Relaxed structures from a DFT study of one Cd atom on free-standing graphene with a six-atom hole (one ring)

They can include metastable forms and reference structures, such as a clean host or a free molecule. Learned potentials proposed many of the starting structures, and made any amorphous part.

A slab (C66Cd), relaxed in r2SCAN+rVV10:
67
Lattice="14.7285 0 0 -7.3642 12.7552 0 0 0 14" pbc="T T F"
C 6.1 0.74 0.018
C 8.58 0.74 0.026
Cd -0.025 0.788 0.028
C 3.595 0.755 0.017
C 11.085 0.755 0.034
C 2.369 1.443 0.02
C 4.854 1.447 0.017
C 7.34 1.44 0.022
C 9.826 1.447 0.031
C 12.312 1.442 0.034
C 2.414 2.844 0.024
C 12.265 2.844 0.036
C 4.872 2.857 0.021
C 7.34 2.861 0.026
C 9.808 2.857 0.034
C -0.024 2.984 0.031
C -1.248 3.604 0.036
C 1.199 3.604 0.03
C 3.646 3.561 0.025
C 6.111 3.564 0.027
C 8.569 3.564 0.033
C 11.034 3.56 0.038
C -1.251 5.019 0.039
C 1.202 5.02 0.035
C 3.652 4.986 0.033
C 6.112 4.976 0.035
C 8.567 4.976 0.039
C 11.028 4.987 0.041
C -2.484 5.712 0.041
C -0.024 5.72 0.039
C 2.435 5.712 0.036
C 4.879 5.689 0.037
C 7.34 5.679 0.04
C 9.801 5.689 0.042
C -2.482 7.124 0.04
C -0.024 7.138 0.039
C 2.433 7.124 0.041
C 4.88 7.103 0.044
C 7.34 7.1 0.045
C 9.8 7.103 0.043
C -3.708 7.821 0.04
C -1.251 7.839 0.038
C 1.202 7.839 0.04
C 3.659 7.821 0.044
C 6.115 7.803 0.047
C 8.565 7.803 0.044
C -3.702 9.24 0.034
C 3.653 9.24 0.044
C 6.117 9.226 0.048
C 8.563 9.226 0.042
C -1.25 9.251 0.032
C 1.201 9.251 0.037
C 7.34 9.846 0.045
C -4.936 9.947 0.034
C 4.887 9.947 0.046
C -2.485 9.957 0.028
C -0.024 9.957 0.031
C 2.436 9.957 0.039
C -4.875 11.317 0.026
C 4.826 11.317 0.043
C -2.489 11.371 0.021
C -0.024 11.378 0.025
C 2.44 11.371 0.035
C -3.732 12.078 0.019
C -1.256 12.082 0.02
C 1.207 12.082 0.028
C 3.683 12.078 0.037

A slab (C66Cd), relaxed in r2SCAN+rVV10:
67
Lattice="14.7285 0 0 -7.3642 12.7552 0 0 0 14" pbc="T T F"
C 3.656 0.705 0.024
C 6.131 0.701 0.026
C 8.594 0.701 0.028
C 11.07 0.705 0.028
C 4.899 1.412 0.023
C 7.363 1.405 0.025
C 9.827 1.412 0.027
C 2.512 1.466 0.023
C 12.214 1.466 0.028
C 2.451 2.836 0.02
C 4.902 2.826 0.017
C 7.363 2.826 0.019
C 9.823 2.825 0.023
C 12.275 2.836 0.026
C -0.001 2.937 0.025
C 3.685 3.543 0.015
C 6.137 3.532 0.014
C 8.588 3.532 0.017
C 11.041 3.543 0.023
C -1.224 3.557 0.025
C 1.221 3.556 0.02
C 6.136 4.944 0.007
C 8.589 4.944 0.011
C -1.226 4.98 0.021
C 1.224 4.98 0.017
C 3.679 4.961 0.011
C 11.046 4.962 0.018
C 7.363 5.645 0.006
C -2.461 5.679 0.019
C -0.001 5.683 0.019
C 2.458 5.679 0.013
C 4.905 5.659 0.006
C 9.821 5.659 0.012
C -2.462 7.094 0.018
C -0.001 7.104 0.019
C 2.459 7.094 0.013
C 4.903 7.07 0.004
C 7.363 7.063 0.003
C 9.823 7.071 0.01
C -3.69 7.796 0.014
C -1.229 7.806 0.02
C 1.226 7.806 0.017
C 3.687 7.796 0.009
C 6.136 7.763 0.002
C 8.589 7.764 0.005
C -3.695 9.223 0.017
C -1.23 9.219 0.023
C 1.228 9.219 0.022
C 3.692 9.222 0.013
C 6.139 9.179 0.004
C 8.586 9.179 0.006
C 7.362 9.798 0.003
C -4.927 9.939 0.013
C -2.47 9.926 0.023
C -0.002 9.922 0.026
C 2.467 9.925 0.02
C 4.924 9.939 0.01
C -4.973 11.341 0.017
C -2.488 11.336 0.026
C -0.001 11.342 0.029
C 2.485 11.336 0.025
C 4.97 11.34 0.016
C -3.747 12.028 0.023
C -1.241 12.043 0.028
C 1.238 12.043 0.029
C 3.744 12.028 0.024
Cd 7.367 11.996 0.013

A slab (C66Cd), relaxed in r2SCAN+rVV10:
67
Lattice="14.7285 0 0 -7.3642 12.7552 0 0 0 14" pbc="T T F"
Cd 14.074 0.379 7.014
C 3.687 0.708 6.982
C 6.142 0.708 6.99
C 8.58 0.713 7.005
C 11.024 0.73 7.016
C 2.53 1.446 6.987
C 4.916 1.422 6.988
C 7.359 1.421 6.998
C 9.797 1.435 7.011
C 12.173 1.479 7.018
C -0.024 2.782 7.011
C 2.444 2.816 6.998
C 4.904 2.835 6.996
C 7.356 2.845 7.002
C 9.804 2.847 7.01
C 12.248 2.849 7.015
C -1.215 3.522 7.013
C 1.184 3.499 7.007
C 3.678 3.539 7.001
C 6.133 3.551 7.002
C 8.576 3.556 7.007
C 11.024 3.559 7.012
C -1.22 4.947 7.011
C 1.214 4.936 7.01
C 3.678 4.962 7.009
C 6.134 4.966 7.009
C 8.582 4.969 7.008
C 11.04 4.974 7.009
C -2.452 5.664 7.008
C 0.002 5.656 7.01
C 2.45 5.661 7.012
C 4.903 5.676 7.012
C 7.359 5.674 7.01
C 9.817 5.678 7.007
C -2.447 7.078 7.002
C 0.009 7.083 7.008
C 2.463 7.085 7.015
C 4.909 7.095 7.017
C 7.364 7.097 7.012
C 9.825 7.088 7.004
C -3.671 7.787 6.999
C -1.213 7.79 7.002
C 1.233 7.795 7.011
C 3.689 7.808 7.018
C 6.142 7.806 7.017
C 8.593 7.793 7.006
C -3.66 9.206 6.991
C -1.208 9.205 6.996
C 1.238 9.211 7.009
C 3.7 9.241 7.02
C 6.15 9.236 7.018
C 8.598 9.215 7.002
C 7.381 9.847 7.011
C -4.892 9.92 6.99
C -2.439 9.915 6.989
C 0.014 9.916 7
C 2.47 9.931 7.015
C 4.929 9.985 7.021
C -4.817 11.288 6.979
C -2.435 11.328 6.984
C 0.014 11.34 6.998
C 2.474 11.344 7.013
C 4.946 11.391 7.02
C -3.669 12.038 6.979
C -1.212 12.047 6.989
C 1.236 12.052 7.005
C 3.71 12.052 7.018

A slab (C66Cd), relaxed in r2SCAN+rVV10:
67
Lattice="14.7285 0 0 -7.3642 12.7552 0 0 0 14" pbc="T T F"
C 3.695 0.721 6.992
C 6.151 0.711 7.001
C 8.599 0.705 7.006
C 11.072 0.705 7.006
C 4.928 1.431 6.996
C 7.377 1.418 7.004
C 9.836 1.413 7.007
C 12.31 1.365 7.005
C 2.547 1.471 6.985
C 2.471 2.839 6.991
C 4.925 2.843 6.998
C 7.377 2.842 7.007
C 9.833 2.826 7.01
C 12.292 2.771 7.006
C 0.015 2.911 6.996
C -1.216 3.521 7.003
C 1.232 3.544 6.995
C 8.601 3.547 7.01
C 11.063 3.516 7.01
C 3.703 3.553 6.996
C 6.155 3.554 7.005
C 11.052 4.949 7.013
C -1.225 4.951 7.007
C 1.227 4.965 7.001
C 3.692 4.971 7.002
C 6.15 4.968 7.008
C 8.596 4.963 7.013
C -2.457 5.663 7.012
C -0.003 5.661 7.006
C 2.459 5.67 7.003
C 4.916 5.68 7.007
C 7.372 5.676 7.012
C 9.825 5.673 7.014
C -2.464 7.081 7.013
C -0.009 7.083 7.009
C 2.45 7.08 7.007
C 4.91 7.094 7.01
C 7.364 7.102 7.014
C 9.812 7.097 7.015
C -3.689 7.796 7.014
C -1.233 7.792 7.011
C 1.215 7.789 7.009
C 3.673 7.784 7.009
C 6.142 7.812 7.012
C 8.576 7.823 7.014
C -3.689 9.22 7.011
C -1.234 9.206 7.01
C 1.208 9.201 7.009
C 3.656 9.198 7.009
C 6.147 9.236 7.01
C 8.546 9.26 7.011
C -4.923 9.943 7.008
C -2.463 9.923 7.008
C -0.012 9.913 7.008
C 2.437 9.91 7.008
C 4.881 9.909 7.009
C 7.337 9.977 7.009
C -4.836 11.314 7.002
C -2.451 11.336 7.003
C -0.008 11.337 7.006
C 2.43 11.322 7.007
C 4.805 11.278 7.007
C 1.214 12.044 7.006
C 3.657 12.027 7.006
C -3.679 12.052 6.998
C -1.225 12.05 7.003
Cd 6.711 12.372 7.001

A slab (C66), relaxed in r2SCAN+rVV10:
66
Lattice="14.7285 0 0 -7.3642 12.7552 0 0 0 14" pbc="T T F"
C 3.659 0.743 6.968
C 6.117 0.737 6.983
C 8.562 0.737 7.007
C 11.022 0.742 7.022
C 7.34 1.445 6.994
C 2.508 1.491 6.963
C 4.892 1.452 6.973
C 9.788 1.452 7.013
C 12.172 1.49 7.015
C 2.435 2.861 6.968
C 4.888 2.865 6.977
C 7.34 2.867 6.995
C 9.792 2.865 7.008
C 12.245 2.861 7.004
C -0.024 2.953 6.979
C -1.248 3.575 6.992
C 1.199 3.575 6.974
C 3.666 3.575 6.975
C 6.118 3.575 6.989
C 8.562 3.575 7.003
C 11.014 3.575 7.006
C -1.25 4.998 6.992
C 1.202 4.998 6.983
C 3.66 4.994 6.987
C 6.116 4.987 6.999
C 8.564 4.987 7.006
C 11.02 4.994 7.003
C -2.482 5.702 6.998
C -0.024 5.701 6.989
C 2.433 5.702 6.99
C 4.884 5.698 7
C 7.34 5.692 7.008
C 9.795 5.698 7.006
C -2.48 7.115 6.998
C -0.024 7.121 6.996
C 2.431 7.115 7.003
C 4.882 7.111 7.014
C 7.34 7.112 7.016
C 9.798 7.111 7.007
C -3.705 7.819 7.001
C -1.249 7.826 6.996
C 1.2 7.825 7.003
C 3.656 7.819 7.016
C 6.114 7.814 7.022
C 8.566 7.815 7.013
C -3.698 9.238 6.996
C -1.247 9.238 6.995
C 1.198 9.238 7.01
C 3.649 9.238 7.026
C 6.117 9.238 7.03
C 8.563 9.238 7.013
C -2.477 9.948 6.99
C -0.025 9.946 7.001
C 2.428 9.948 7.021
C 7.34 9.86 7.025
C -4.929 9.952 6.998
C 4.88 9.951 7.034
C -4.857 11.322 6.985
C 4.808 11.322 7.037
C -2.472 11.361 6.982
C -0.024 11.368 6.999
C 2.424 11.361 7.022
C -3.706 12.07 6.975
C -1.247 12.076 6.986
C 1.198 12.076 7.01
C 3.657 12.07 7.029
